Relaxed point defects in YSiBeN3 (Cc)

Each is one defect in a periodic cell, named by the atoms that it adds and removes. Nearby atoms may have rearranged, and its site needn't be the most stable one. Unless it was free, the lattice is the bulk crystal's, which may come from another functional.

N in place of one Y atom (Be12N37Si12Y11, charge +3, atomic moments summing to 0.7 μB), loosely relaxed in r2SCAN:
72
Lattice="-0.0027 0 -9.5867 5.4558 7.8363 -4.7677 5.4558 -7.8363 -4.7677" pbc="T T T"
Be 8.457 -0.822 -16.488
N 7.796 1.865 -14.951
N 8.732 -0.882 -14.888
N 7.429 -3.366 -14.835
N 5.895 3.912 -14.568
N 5.848 -0.899 -14.486
Si 7.362 -1.726 -14.252
Si 7.578 3.472 -14.294
Be 8.489 0.597 -14.187
N 8.652 0.636 -12.562
N 7.821 3.321 -12.574
N 7.44 -1.911 -12.481
Y 5.454 3.921 -12.19
N 5.991 6.177 -12.159
Y 5.341 -0.886 -12.105
N 5.826 1.386 -12.097
N 5.727 -4.777 -11.912
Si 7.545 1.751 -11.879
Be 3.118 -3.295 -11.829
Be 3.001 1.969 -11.79
Si 7.745 -3.372 -11.728
Be 8.439 -0.739 -11.74
N 5.703 -5.563 -11.032
N 3.267 -3.314 -10.227
N 2.252 -0.741 -10.212
N 3.159 1.938 -10.182
N 7.805 1.873 -10.157
N 5.717 -6.255 -10.065
N 7.49 -3.356 -10.065
N 8.696 -0.829 -10.135
Y 5.455 6.256 -9.849
N 5.778 -1.115 -9.711
Y 5.365 1.411 -9.691
N 5.875 3.922 -9.743
Si 2.015 0.841 -9.509
Si 7.562 3.467 -9.501
Be 3.052 -1.881 -9.439
Si 7.405 -1.676 -9.419
Be 8.611 0.665 -9.426
Be 2.958 3.347 -9.383
Y 5.203 -3.502 -9.229
N 3.401 -1.933 -7.824
N 8.528 0.557 -7.778
N 2.395 0.658 -7.828
N 7.815 3.336 -7.774
N 3.271 3.391 -7.752
N 7.455 -1.923 -7.675
N 5.859 6.41 -7.424
Y 5.37 -6.634 -7.318
N 5.853 1.389 -7.337
Y 5.519 4.027 -7.316
N 5.805 -4.324 -7.224
Si 2.101 -0.923 -7.195
Y 5.343 -0.88 -7.208
Si 7.541 1.783 -7.072
Si 7.372 -3.549 -6.992
Be 3.129 -3.328 -6.996
Be 3.067 1.893 -7.05
N 3.319 -3.36 -5.384
N 2.271 -0.773 -5.43
N 3.258 1.941 -5.402
N 5.779 -6.677 -5.101
Y 5.304 -4.422 -4.931
Y 5.492 1.452 -4.901
Y 5.427 6.538 -4.815
Si 2.393 0.723 -4.707
Be 3.175 -1.95 -4.622
Be 2.951 3.325 -4.534
N 3.33 -1.863 -3.005
N 2.234 0.711 -3.032
N 3.21 3.408 -2.944
Si 2.046 -0.933 -2.34

N in place of one Y atom (Be12N37Si12Y11, charge +1, atomic moments summing to 0.7 μB), loosely relaxed in r2SCAN:
72
Lattice="-0.0027 0 -9.5867 5.4558 7.8363 -4.7677 5.4558 -7.8363 -4.7677" pbc="T T T"
Be 8.388 -0.794 -16.504
N 8.699 -0.927 -14.883
N 7.77 1.851 -14.947
N 7.377 -3.407 -14.825
N 5.833 -0.898 -14.495
N 5.908 3.929 -14.544
Si 7.585 3.457 -14.298
Si 7.326 -1.764 -14.231
Be 8.451 0.564 -14.196
N 8.614 0.586 -12.564
N 7.843 3.307 -12.574
N 7.372 -1.991 -12.459
Y 5.466 3.928 -12.19
N 6.021 6.181 -12.172
Y 5.328 -0.885 -12.092
N 5.827 1.399 -12.084
N 6.004 -4.658 -11.865
Si 7.549 1.738 -11.877
Be 3.106 -3.292 -11.83
Be 3.004 1.963 -11.813
Si 7.57 -3.535 -11.733
Be 8.395 -0.807 -11.743
N 5.635 -5.559 -11.068
N 3.283 -3.329 -10.226
N 2.292 -0.742 -10.233
N 3.197 1.939 -10.202
N 7.806 1.889 -10.159
N 8.691 -0.839 -10.14
N 5.988 -6.19 -10.024
N 7.506 -3.351 -10.038
Y 5.453 6.272 -9.866
N 5.788 -1.096 -9.71
Y 5.374 1.439 -9.679
N 5.876 3.944 -9.748
Si 2.07 0.836 -9.524
Si 7.559 3.485 -9.492
Be 3.078 -1.893 -9.446
Si 7.411 -1.691 -9.408
Be 8.486 0.626 -9.352
Be 2.955 3.338 -9.378
Y 5.234 -3.568 -9.246
N 3.418 -1.94 -7.819
N 8.496 0.537 -7.774
N 2.475 0.651 -7.847
N 7.801 3.338 -7.769
N 3.293 3.407 -7.769
N 7.398 -1.97 -7.665
N 5.859 6.449 -7.439
Y 5.346 -6.656 -7.313
N 5.787 1.475 -7.312
Y 5.491 4.03 -7.283
N 5.782 -4.364 -7.218
Si 2.128 -0.915 -7.186
Y 5.356 -0.839 -7.239
Si 7.555 1.739 -7.095
Be 3.178 1.9 -7.07
Si 7.346 -3.58 -6.985
Be 3.153 -3.335 -6.995
N 3.315 -3.342 -5.378
N 2.266 -0.714 -5.432
N 3.303 1.976 -5.413
N 5.844 -6.689 -5.112
Y 5.274 -4.49 -4.867
Y 5.47 1.434 -4.902
Si 2.242 0.858 -4.783
Y 5.419 6.628 -4.794
Be 3.175 -1.903 -4.639
Be 2.979 3.35 -4.535
N 2.213 0.742 -3.066
N 3.321 -1.858 -3.016
N 3.219 3.414 -2.934
Si 2.049 -0.898 -2.369

N in place of one Y atom (Be12N37Si12Y11, charge -3, atomic moments summing to 0.7 μB), loosely relaxed in r2SCAN:
72
Lattice="-0.0027 0 -9.5867 5.4558 7.8363 -4.7677 5.4558 -7.8363 -4.7677" pbc="T T T"
Be 8.494 -0.666 -16.536
N 7.598 -3.323 -14.869
N 8.712 -0.736 -14.909
N 7.66 1.869 -14.887
N 5.941 -6.981 -14.601
N 5.84 -1.105 -14.492
N 5.834 3.967 -14.52
Si 7.477 -1.694 -14.234
Si 7.491 3.47 -14.241
Be 8.536 0.71 -14.139
N 7.737 -1.803 -12.502
N 8.69 0.764 -12.497
N 7.674 3.348 -12.506
N 5.793 -3.641 -12.071
N 5.796 1.267 -12.117
N 5.962 6.221 -12.078
Y 5.404 -1.198 -12.036
Y 5.415 3.99 -12.041
Si 7.48 -3.375 -11.826
Be 3.101 -3.338 -11.766
Si 7.461 1.754 -11.833
Be 3.074 1.926 -11.754
Be 8.561 -0.66 -11.703
N 3.305 -3.417 -10.131
N 7.641 -3.295 -10.079
N 2.391 -0.802 -10.14
N 8.773 -0.742 -10.093
N 3.221 1.92 -10.13
N 7.582 1.905 -10.108
Y 5.408 -4.336 -9.897
N 5.874 -1.037 -9.683
N 5.788 4.027 -9.679
Y 5.422 6.589 -9.744
Y 5.409 1.26 -9.65
N 5.804 -6.571 -9.522
Be 3.191 -1.984 -9.351
Si 7.493 -1.669 -9.418
Si 2.196 0.761 -9.422
Be 8.764 0.853 -9.358
Si 7.447 3.496 -9.44
Be 3.001 3.339 -9.342
N 3.336 -1.918 -7.725
N 7.624 -1.893 -7.68
N 2.419 0.655 -7.749
N 8.569 0.69 -7.743
N 3.178 3.384 -7.721
N 7.652 3.363 -7.701
Y 5.387 -6.446 -7.258
N 5.807 -4.096 -7.292
Y 5.409 -1.129 -7.298
N 5.768 1.306 -7.268
Y 5.382 4.045 -7.305
N 5.89 6.385 -7.312
Si 2.089 -0.904 -7.081
Si 7.484 1.739 -7.052
Si 7.419 -3.502 -7.031
Be 3.106 -3.338 -6.975
Be 2.999 1.935 -6.959
N 3.201 -3.336 -5.344
N 2.271 -0.707 -5.341
N 3.17 1.933 -5.326
Y 5.363 1.282 -4.884
N 4.885 -6.143 -4.818
Y 5.444 6.412 -4.819
Y 5.307 -3.934 -4.725
Be 3.051 -1.911 -4.574
Si 2.025 0.87 -4.637
Be 3.021 3.359 -4.545
N 3.285 -1.906 -2.964
N 2.308 0.698 -2.912
N 3.233 3.374 -2.923
Si 2.078 -0.907 -2.273

N in place of one Be atom (Be11N37Si12Y12, charge +1), loosely relaxed in r2SCAN:
72
Lattice="-0.0027 0 -9.5867 5.4558 7.8363 -4.7677 5.4558 -7.8363 -4.7677" pbc="T T T"
Be 8.479 -0.714 -16.621
N 8.706 -0.696 -15.004
N 7.726 -3.337 -14.916
N 7.69 1.874 -14.929
N 5.88 -6.41 -14.505
N 5.842 -1.229 -14.511
N 5.845 4.036 -14.491
Si 7.515 -1.721 -14.277
Be 8.563 0.71 -14.181
Si 7.492 3.486 -14.24
N 8.765 0.732 -12.559
N 7.74 -1.864 -12.53
N 7.678 3.308 -12.485
Y 5.412 -6.438 -12.144
N 5.872 -4.001 -12.109
Y 5.391 -1.293 -12.107
N 5.904 1.113 -12.075
Y 5.418 4.031 -12.072
N 5.798 6.458 -12.118
Si 7.541 -3.477 -11.873
Si 7.535 1.691 -11.885
Be 3.058 -3.324 -11.751
Be 8.501 -0.64 -11.756
Be 3.093 1.898 -11.765
N 3.269 -3.372 -10.132
N 7.782 -3.282 -10.14
N 2.196 -0.747 -10.125
N 3.322 1.839 -10.14
N 7.86 1.844 -10.097
N 8.528 -0.545 -10.045
N 5.827 -6.438 -9.74
Y 5.417 -4.008 -9.716
N 5.722 -1.331 -9.731
Y 5.496 1.158 -9.694
N 5.889 4 -9.724
Y 5.389 6.485 -9.69
Si 2.072 0.874 -9.478
Be 3.089 -1.921 -9.376
Si 7.381 -1.748 -9.446
Be 3.121 3.293 -9.389
Si 7.531 3.499 -9.419
N 7.954 0.585 -9.288
N 8.594 0.727 -7.946
N 3.286 3.34 -7.761
N 3.219 -1.9 -7.742
N 7.637 -1.892 -7.736
N 2.216 0.729 -7.732
N 7.669 3.319 -7.697
Y 5.429 -6.417 -7.278
N 5.848 -4.033 -7.315
Y 5.35 -1.253 -7.269
N 5.788 1.169 -7.284
Y 5.396 4.044 -7.286
N 5.796 6.434 -7.289
Si 7.506 -3.503 -7.064
Si 2.017 -0.878 -7.082
Be 3.073 -3.33 -6.965
Si 7.407 1.732 -7.05
Be 3.101 1.903 -6.98
N 3.286 -3.36 -5.34
N 2.212 -0.737 -5.343
N 3.264 1.877 -5.347
Y 5.445 -4.017 -4.906
Y 5.395 1.186 -4.869
Y 5.39 6.486 -4.891
Si 2.032 0.88 -4.693
Be 3.054 -1.921 -4.578
Be 3.122 3.327 -4.587
N 3.224 -1.896 -2.95
N 3.282 3.343 -2.956
N 2.22 0.724 -2.948
Si 2.016 -0.882 -2.279

N in place of one Be atom (Be11N37Si12Y12, charge +3), loosely relaxed in r2SCAN:
72
Lattice="-0.0027 0 -9.5867 5.4558 7.8363 -4.7677 5.4558 -7.8363 -4.7677" pbc="T T T"
Be 8.556 -0.792 -16.618
N 8.715 -0.681 -15.018
N 7.715 1.866 -14.951
N 7.711 -3.306 -14.914
N 5.794 -6.415 -14.486
N 5.838 -1.19 -14.496
N 5.861 3.986 -14.488
Si 7.508 -1.691 -14.282
Be 8.594 0.722 -14.197
Si 7.522 3.476 -14.243
N 8.773 0.73 -12.554
N 7.734 -1.845 -12.531
N 7.706 3.288 -12.485
Y 5.429 -6.406 -12.107
N 5.881 -3.998 -12.084
Y 5.394 -1.235 -12.074
Y 5.418 3.995 -12.065
N 5.781 6.425 -12.105
N 5.874 1.181 -12.042
Si 7.545 -3.459 -11.875
Si 7.516 1.671 -11.932
Be 8.542 -0.654 -11.801
Be 3.036 1.905 -11.789
Be 3.104 -3.312 -11.739
N 3.196 1.872 -10.16
N 3.289 -3.36 -10.12
N 7.814 -3.241 -10.147
N 2.169 -0.748 -10.126
N 8.571 -0.499 -10.029
N 7.861 1.714 -10.027
N 5.811 -6.461 -9.743
Y 5.421 -4.034 -9.712
N 5.792 -1.199 -9.709
Y 5.269 1.27 -9.689
N 5.879 3.772 -9.724
Y 5.382 6.515 -9.687
Si 1.985 0.873 -9.479
Be 3.067 -1.919 -9.364
Si 7.386 -1.751 -9.415
N 8.344 0.668 -9.363
Be 3.053 3.319 -9.384
Si 7.536 3.489 -9.387
N 8.536 0.684 -8.029
N 3.277 3.342 -7.768
N 3.221 -1.893 -7.737
N 7.657 -1.896 -7.729
N 2.179 0.732 -7.733
N 7.741 3.315 -7.692
Y 5.443 -6.381 -7.292
N 5.844 -4.016 -7.313
Y 5.356 -1.232 -7.259
N 5.802 1.194 -7.324
Y 5.386 4.009 -7.278
N 5.796 6.372 -7.297
Si 7.504 -3.506 -7.057
Si 2.003 -0.889 -7.077
Si 7.388 1.768 -7.054
Be 3.086 -3.338 -6.976
Be 3.056 1.915 -6.978
N 3.245 1.882 -5.353
N 3.272 -3.403 -5.346
N 2.207 -0.751 -5.341
Y 5.452 -3.994 -4.889
Y 5.375 1.205 -4.875
Y 5.429 6.383 -4.885
Si 2.027 0.868 -4.697
Be 3.066 -1.928 -4.575
Be 3.12 3.334 -4.589
N 2.202 0.71 -2.955
N 3.273 3.342 -2.962
N 3.243 -1.892 -2.949
Si 2.01 -0.899 -2.29

N in place of one Be atom (Be11N37Si12Y12, charge -1), loosely relaxed in r2SCAN:
72
Lattice="-0.0027 0 -9.5867 5.4558 7.8363 -4.7677 5.4558 -7.8363 -4.7677" pbc="T T T"
Be 8.433 -0.751 -16.448
N 7.754 -3.375 -14.884
N 7.485 1.871 -14.949
N 8.613 -0.686 -14.846
N 6.104 -6.335 -14.606
N 5.809 4.306 -14.554
N 5.796 -1.46 -14.481
Si 7.354 3.52 -14.312
Si 7.501 -1.794 -14.19
Be 8.391 0.757 -14.091
N 7.476 3.333 -12.581
N 8.679 0.859 -12.456
Y 5.394 -6.545 -12.353
N 7.747 -1.855 -12.442
N 5.815 0.833 -12.246
N 5.907 -4.008 -12.135
Y 5.35 -1.417 -12.087
N 5.84 6.651 -12.105
Y 5.41 4.247 -12.025
Si 7.289 1.731 -11.877
Si 7.569 -3.49 -11.838
Be 2.95 -3.39 -11.797
Be 3.27 1.906 -11.798
Be 8.451 -0.548 -11.653
N 3.243 -3.441 -10.188
N 2.399 -0.698 -10.18
N 3.471 1.912 -10.163
N 7.087 2.093 -10.235
N 7.784 -3.335 -10.106
N 8.588 -0.603 -9.954
Y 5.436 -4.081 -9.773
N 5.904 -6.444 -9.734
N 5.778 -1.486 -9.682
Y 5.406 0.871 -9.673
Y 5.394 6.751 -9.696
N 5.839 4.538 -9.642
Si 2.236 0.922 -9.528
Si 7.302 3.579 -9.484
Be 3.078 -1.981 -9.422
Si 7.463 -1.797 -9.379
Be 3.214 3.327 -9.376
N 9.158 0.482 -9.047
N 3.175 -1.965 -7.788
N 2.367 0.751 -7.79
N 7.702 -1.937 -7.668
N 8.62 0.614 -7.677
N 7.481 3.285 -7.743
N 3.351 3.379 -7.745
Y 5.459 -6.422 -7.286
N 5.887 -4.03 -7.328
Y 5.346 -1.46 -7.265
N 5.78 0.877 -7.327
Y 5.367 4.35 -7.325
N 5.812 6.725 -7.271
Si 2.094 -0.822 -7.109
Si 7.316 1.659 -7.122
Si 7.554 -3.545 -7.031
Be 2.955 -3.391 -7.008
Be 3.202 1.929 -6.999
N 3.222 -3.436 -5.388
N 2.36 -0.681 -5.387
N 3.342 1.922 -5.366
Y 5.43 -4.006 -4.921
Y 5.347 0.949 -4.92
Y 5.405 6.693 -4.885
Si 2.128 0.925 -4.713
Be 3.015 -1.976 -4.628
Be 3.234 3.354 -4.586
N 3.143 -1.969 -3
N 2.357 0.765 -2.983
N 3.367 3.369 -2.946
Si 2.082 -0.814 -2.308

N in place of one Be atom (Be11N37Si12Y12, charge +2, atomic moments summing to 0.8 μB), loosely relaxed in r2SCAN:
72
Lattice="-0.0027 0 -9.5867 5.4558 7.8363 -4.7677 5.4558 -7.8363 -4.7677" pbc="T T T"
Be 8.534 -0.755 -16.619
N 8.725 -0.691 -15.004
N 7.722 1.861 -14.952
N 7.719 -3.312 -14.915
N 5.824 -6.378 -14.496
N 5.846 -1.19 -14.501
N 5.854 3.977 -14.494
Si 7.515 -1.696 -14.276
Be 8.594 0.715 -14.182
Si 7.517 3.465 -14.242
N 7.737 -1.847 -12.525
N 8.763 0.732 -12.537
N 7.698 3.286 -12.484
Y 5.418 -6.405 -12.11
N 5.873 -3.985 -12.092
Y 5.398 -1.245 -12.093
N 5.858 1.177 -12.076
Y 5.415 3.966 -12.074
N 5.793 6.403 -12.113
Si 7.54 -3.458 -11.87
Si 7.507 1.67 -11.896
Be 8.551 -0.657 -11.769
Be 3.042 1.901 -11.784
Be 3.085 -3.317 -11.749
N 3.229 1.866 -10.158
N 3.272 -3.359 -10.125
N 7.797 -3.243 -10.139
N 2.166 -0.743 -10.124
N 8.592 -0.538 -10.03
N 7.753 1.731 -10.031
N 5.817 -6.419 -9.734
Y 5.416 -4.004 -9.713
N 5.779 -1.21 -9.711
Y 5.326 1.224 -9.685
N 5.877 3.854 -9.73
Y 5.384 6.448 -9.698
Si 2.001 0.881 -9.481
Be 3.063 -1.917 -9.365
Si 7.396 -1.725 -9.425
N 8.426 0.688 -9.365
Be 3.068 3.31 -9.386
Si 7.531 3.47 -9.404
N 8.605 0.702 -7.967
N 3.268 3.34 -7.764
N 3.223 -1.896 -7.737
N 7.648 -1.888 -7.73
N 2.178 0.725 -7.734
N 7.717 3.313 -7.698
Y 5.433 -6.38 -7.284
N 5.839 -4.006 -7.315
Y 5.356 -1.24 -7.266
N 5.802 1.197 -7.319
Y 5.391 3.995 -7.291
N 5.798 6.37 -7.301
Si 7.501 -3.497 -7.059
Si 2.002 -0.894 -7.081
Si 7.415 1.741 -7.068
Be 3.079 -3.34 -6.972
Be 3.055 1.908 -6.98
N 3.243 1.88 -5.354
N 3.269 -3.394 -5.342
N 2.191 -0.748 -5.34
Y 5.451 -3.98 -4.894
Y 5.393 1.218 -4.889
Y 5.421 6.383 -4.888
Si 2.018 0.874 -4.695
Be 3.051 -1.932 -4.576
Be 3.105 3.332 -4.591
N 2.188 0.712 -2.951
N 3.259 3.34 -2.964
N 3.24 -1.888 -2.949
Si 2.004 -0.898 -2.287

N in place of one Be atom (Be11N37Si12Y12, charge -2, atomic moments summing to 0.7 μB), loosely relaxed in r2SCAN:
72
Lattice="-0.0027 0 -9.5867 5.4558 7.8363 -4.7677 5.4558 -7.8363 -4.7677" pbc="T T T"
Be 8.435 -0.736 -16.452
N 7.766 -3.379 -14.884
N 7.468 1.868 -14.948
N 8.605 -0.681 -14.847
N 6.105 -6.367 -14.607
N 5.806 4.318 -14.551
N 5.799 -1.466 -14.479
Si 7.336 3.517 -14.311
Si 7.5 -1.802 -14.191
Be 8.375 0.759 -14.087
N 7.457 3.332 -12.576
N 8.667 0.865 -12.456
N 3.372 3.368 -12.529
N 7.758 -1.861 -12.444
Y 5.417 -6.486 -12.306
N 5.807 0.825 -12.25
N 5.914 -4.004 -12.141
Y 5.351 -1.462 -12.087
Y 5.404 4.312 -12.053
N 5.844 6.668 -12.106
Si 7.267 1.729 -11.872
Si 7.572 -3.495 -11.834
Be 2.933 -3.395 -11.792
Be 3.293 1.903 -11.796
Be 8.44 -0.543 -11.653
N 3.232 -3.449 -10.186
N 2.417 -0.697 -10.181
N 3.477 1.911 -10.158
N 7.068 2.086 -10.227
N 7.799 -3.342 -10.105
N 8.57 -0.598 -9.96
N 5.919 -6.45 -9.759
Y 5.435 -4.08 -9.771
N 5.782 -1.503 -9.681
Y 5.402 0.832 -9.683
Y 5.397 6.782 -9.691
N 5.83 4.548 -9.648
Si 2.242 0.92 -9.523
Si 7.277 3.576 -9.486
Be 3.067 -1.991 -9.421
Si 7.468 -1.805 -9.381
Be 3.234 3.328 -9.373
N 9.143 0.503 -9.062
N 3.166 -1.975 -7.787
N 2.39 0.751 -7.785
N 7.723 -1.936 -7.669
N 8.628 0.635 -7.677
N 7.457 3.292 -7.74
N 3.361 3.379 -7.74
Y 5.461 -6.409 -7.296
N 5.897 -4.024 -7.345
Y 5.349 -1.515 -7.26
N 5.778 0.864 -7.337
Y 5.361 4.401 -7.306
N 5.817 6.727 -7.282
Si 2.097 -0.819 -7.106
Si 7.301 1.661 -7.125
Si 7.56 -3.545 -7.029
Be 2.936 -3.397 -7.002
Be 3.232 1.926 -6.996
N 3.207 -3.447 -5.385
N 2.376 -0.683 -5.384
N 3.355 1.917 -5.361
Y 5.427 -4.037 -4.927
Y 5.344 0.888 -4.933
Y 5.405 6.783 -4.887
Si 2.134 0.923 -4.711
Be 3.009 -1.988 -4.626
Be 3.254 3.351 -4.585
N 3.135 -1.976 -2.998
N 2.371 0.768 -2.983
Si 2.082 -0.809 -2.308

N in place of one Si atom (Be12N37Si11Y12, charge +1), loosely relaxed in r2SCAN:
72
Lattice="-0.0027 0 -9.5867 5.4558 7.8363 -4.7677 5.4558 -7.8363 -4.7677" pbc="T T T"
Be 8.536 -0.701 -16.542
N 7.672 -3.361 -14.897
N 8.72 -0.738 -14.913
N 7.701 1.906 -14.907
N 6.106 -6.728 -14.475
N 5.834 -1.265 -14.5
N 5.809 3.984 -14.506
Si 7.483 3.515 -14.25
Si 7.515 -1.747 -14.238
Be 8.543 0.711 -14.143
N 7.68 -1.895 -12.495
N 8.716 0.736 -12.51
N 7.668 3.344 -12.51
Y 5.454 -6.449 -12.131
N 5.836 -4.066 -12.121
Y 5.42 -1.154 -12.074
N 5.821 1.203 -12.098
Y 5.396 4.038 -12.104
N 5.855 6.43 -12.136
Si 7.486 -3.508 -11.842
Be 3.044 -3.271 -11.784
Si 7.486 1.734 -11.849
Be 8.53 -0.702 -11.739
Be 2.969 1.87 -11.742
N 3.216 -3.275 -10.158
N 7.648 -3.353 -10.098
N 8.726 -0.737 -10.111
N 2.345 -0.589 -10.084
N 3.025 1.731 -10.075
N 7.668 1.886 -10.105
N 5.81 -6.442 -9.734
Y 5.374 -4.029 -9.703
N 5.845 -1.169 -9.702
Y 5.365 1.217 -9.677
N 5.807 4.013 -9.725
Y 5.422 6.449 -9.716
N 2.101 0.768 -9.489
Si 7.468 3.501 -9.455
Be 3.162 -1.851 -9.354
Si 7.496 -1.74 -9.448
Be 8.466 0.683 -9.337
Be 2.931 3.239 -9.341
N 2.318 0.692 -7.96
N 3.257 3.351 -7.766
N 3.311 -1.9 -7.745
N 7.682 -1.902 -7.708
N 8.742 0.752 -7.729
N 7.661 3.367 -7.716
Y 5.413 -6.428 -7.289
N 5.827 -4.064 -7.291
Y 5.432 -1.17 -7.291
N 5.853 1.204 -7.318
Y 5.394 4.052 -7.291
N 5.878 6.438 -7.285
Si 2.061 -0.913 -7.158
Si 7.513 1.757 -7.057
Be 3.113 1.901 -7.079
Si 7.486 -3.514 -7.047
Be 3.085 -3.329 -6.981
N 3.228 -3.325 -5.351
N 2.239 -0.687 -5.425
N 3.235 1.88 -5.423
Y 5.382 -3.843 -4.878
Y 5.397 1.27 -4.909
Y 5.439 6.495 -4.908
Si 2.023 0.895 -4.734
Be 3.067 -1.869 -4.602
Be 3.062 3.297 -4.579
N 3.269 -1.83 -2.962
N 2.198 0.741 -2.997
N 3.253 3.299 -2.92
Si 2.059 -0.822 -2.293

N in place of one Si atom (Be12N37Si11Y12, charge -1), loosely relaxed in r2SCAN:
72
Lattice="-0.0027 0 -9.5867 5.4558 7.8363 -4.7677 5.4558 -7.8363 -4.7677" pbc="T T T"
Be 8.502 -0.643 -16.522
N 7.696 -3.394 -14.895
N 8.673 -0.718 -14.889
N 7.521 1.899 -14.883
N 5.826 -1.319 -14.484
N 5.828 4.278 -14.517
Si 7.393 3.527 -14.251
Si 7.506 -1.793 -14.233
Be 8.428 0.729 -14.122
N 7.734 -1.912 -12.494
N 8.66 0.782 -12.502
N 7.497 3.321 -12.499
Y 5.498 -6.47 -12.296
N 5.896 6.65 -12.16
N 5.893 -4.052 -12.131
Y 5.397 -1.353 -12.059
N 5.793 0.97 -12.101
Y 5.367 4.258 -12.117
Si 7.543 -3.526 -11.84
Be 2.973 -3.341 -11.773
Si 7.362 1.702 -11.821
Be 8.498 -0.668 -11.718
Be 3.083 1.867 -11.722
N 3.25 -3.405 -10.158
N 7.734 -3.373 -10.1
N 8.718 -0.719 -10.102
N 2.604 -0.632 -10.13
N 3.132 1.731 -10.072
N 7.452 1.899 -10.082
N 5.871 -6.46 -9.772
Y 5.443 -4.091 -9.742
N 5.844 -1.352 -9.68
N 5.805 4.308 -9.725
Y 5.428 6.663 -9.721
Y 5.354 0.984 -9.647
Si 7.355 3.52 -9.459
Be 3.197 -1.965 -9.374
Si 7.546 -1.759 -9.437
N 2.327 0.672 -9.435
Be 8.817 0.919 -9.41
Be 3.006 3.218 -9.349
N 2.599 0.63 -7.948
N 3.265 -2.016 -7.753
N 3.318 3.341 -7.759
N 7.76 -1.909 -7.697
N 8.739 0.802 -7.655
N 7.5 3.349 -7.702
N 5.879 -4.027 -7.343
Y 5.418 -1.351 -7.278
N 5.835 1 -7.309
Y 5.363 4.256 -7.286
Y 5.379 -6.432 -7.246
N 5.886 6.642 -7.25
Si 2.151 -0.878 -7.148
Si 7.421 1.709 -7.059
Be 3.272 1.875 -7.07
Si 7.535 -3.524 -7.045
Be 2.98 -3.397 -6.962
N 2.344 -0.676 -5.418
N 3.314 1.89 -5.403
N 3.186 -3.384 -5.348
N 5.016 -6.287 -4.986
Y 5.329 -4.03 -4.939
Y 5.376 1.035 -4.89
Y 5.471 6.733 -4.927
Si 2.085 0.919 -4.734
Be 3.048 -1.931 -4.61
Be 3.163 3.305 -4.575
N 3.212 -1.913 -2.973
N 2.283 0.768 -2.999
N 3.326 3.312 -2.908
Si 2.132 -0.783 -2.282

N in place of one Si atom (Be12N37Si11Y12, charge -3), loosely relaxed in r2SCAN:
72
Lattice="-0.0027 0 -9.5867 5.4558 7.8363 -4.7677 5.4558 -7.8363 -4.7677" pbc="T T T"
Be 8.511 -0.648 -16.565
N 7.731 -3.375 -14.977
N 8.646 -0.699 -14.93
N 7.555 1.878 -14.867
N 5.818 -1.346 -14.53
N 5.8 4.149 -14.537
Si 7.508 -1.791 -14.291
Y 5.468 6.522 -14.346
Si 7.373 3.495 -14.209
Be 8.449 0.721 -14.123
N 7.781 -1.922 -12.562
Y 5.569 -6.49 -12.501
N 8.722 0.771 -12.508
N 7.504 3.305 -12.464
N 5.89 -4.03 -12.192
N 5.901 0.9 -12.222
Y 5.426 -1.349 -12.106
N 5.852 6.473 -12.004
Si 7.546 -3.539 -11.929
Si 7.411 1.675 -11.838
Be 3.218 1.99 -11.798
Y 5.251 3.853 -11.751
Be 2.961 -3.336 -11.693
Be 8.55 -0.686 -11.743
N 3.978 2.29 -10.447
N 7.753 -3.354 -10.206
N 3.239 -3.424 -10.084
N 8.694 -0.7 -10.124
N 7.392 1.94 -10.095
N 2.385 -0.683 -9.984
Y 5.448 -4.122 -9.785
N 5.811 -1.438 -9.752
N 5.884 -6.44 -9.702
Y 5.397 6.687 -9.692
Y 5.374 0.94 -9.64
Si 7.524 -1.762 -9.498
Be 3.218 3.275 -9.481
N 5.886 4.44 -9.535
Be 8.8 0.936 -9.434
Si 7.374 3.541 -9.383
Be 3.107 -1.987 -9.297
N 1.804 0.433 -9.165
N 7.718 -1.873 -7.755
N 2.421 0.548 -7.81
N 3.297 3.283 -7.826
N 3.234 -2.018 -7.677
N 8.761 0.793 -7.683
N 7.526 3.334 -7.645
N 5.845 -3.965 -7.377
Y 5.401 -1.386 -7.312
N 5.874 0.961 -7.289
Y 5.343 4.261 -7.271
Y 5.402 -6.446 -7.18
N 5.851 6.677 -7.175
Si 7.511 -3.494 -7.127
Be 3.173 1.835 -7.093
Si 2.076 -0.958 -7.001
Si 7.459 1.689 -7.041
Be 2.954 -3.406 -6.91
N 3.298 1.856 -5.428
N 3.181 -3.359 -5.288
N 2.306 -0.701 -5.283
N 4.846 -6.101 -5.04
Y 5.338 -3.962 -4.976
Y 5.392 1.044 -4.933
Si 2.084 0.923 -4.658
Be 3.166 3.328 -4.697
Be 2.981 -1.941 -4.49
N 3.233 3.378 -3.103
N 3.19 -1.888 -2.852
N 2.317 0.802 -2.899
Si 2.085 -0.754 -2.166
